Relaxed structures: YMoSe3

Biaxial strain was applied to YMoSe3 in the (0001) plane. Positive strain is tensile. Indices refer to the conventional cell of the ordered crystal (P3m1). The atoms and the rest of the lattice relaxed, so that the only stress is the imposed one.

YMoSe3 (P3m1), +1.2% biaxial strain in the (0001) plane, spin-polarized, relaxed in PBE+D3(BJ) (VASP):
{"group": "P3m1", "cell": {"a": 3.992, "c": 9.439}, "sites": [["Mo", "1c", "2/3", "1/3", 0.6153], ["Se", "1a", 0, 0, 0.7086], ["Se", "1b", "1/3", "2/3", 0.0138], ["Se", "1c", "2/3", "1/3", 0.3586], ["Y", "1a", 0, 0, 0.1712]]}

YMoSe3 (P3m1), +2.4% biaxial strain in the (0001) plane, spin-polarized, relaxed in PBE+D3(BJ) (VASP):
{"group": "P3m1", "cell": {"a": 4.039, "c": 9.31}, "sites": [["Mo", "1c", "2/3", "1/3", 0.6194], ["Se", "1a", 0, 0, 0.7048], ["Se", "1b", "1/3", "2/3", 0.0139], ["Se", "1c", "2/3", "1/3", 0.3584], ["Y", "1a", 0, 0, 0.1712]]}

YMoSe3 (P3m1), +3.6% biaxial strain in the (0001) plane, spin-polarized, relaxed in PBE+D3(BJ) (VASP):
{"group": "P3m1", "cell": {"a": 4.087, "c": 9.204}, "sites": [["Mo", "1c", "2/3", "1/3", 0.6219], ["Se", "1a", 0, 0, 0.7024], ["Se", "1b", "1/3", "2/3", 0.0147], ["Se", "1c", "2/3", "1/3", 0.3578], ["Y", "1a", 0, 0, 0.1708]]}

YMoSe3 (P3m1), +3.6% biaxial strain in the (0001) plane, other dimensions held, spin-polarized, relaxed in PBE+D3(BJ) (VASP):
{"group": "P3m1", "cell": {"a": 4.087, "c": 9.528}, "sites": [["Mo", "1c", "2/3", "1/3", 0.6148], ["Se", "1a", 0, 0, 0.6957], ["Se", "1b", "1/3", "2/3", 0.0232], ["Se", "1c", "2/3", "1/3", 0.359], ["Y", "1a", 0, 0, 0.1749]]}
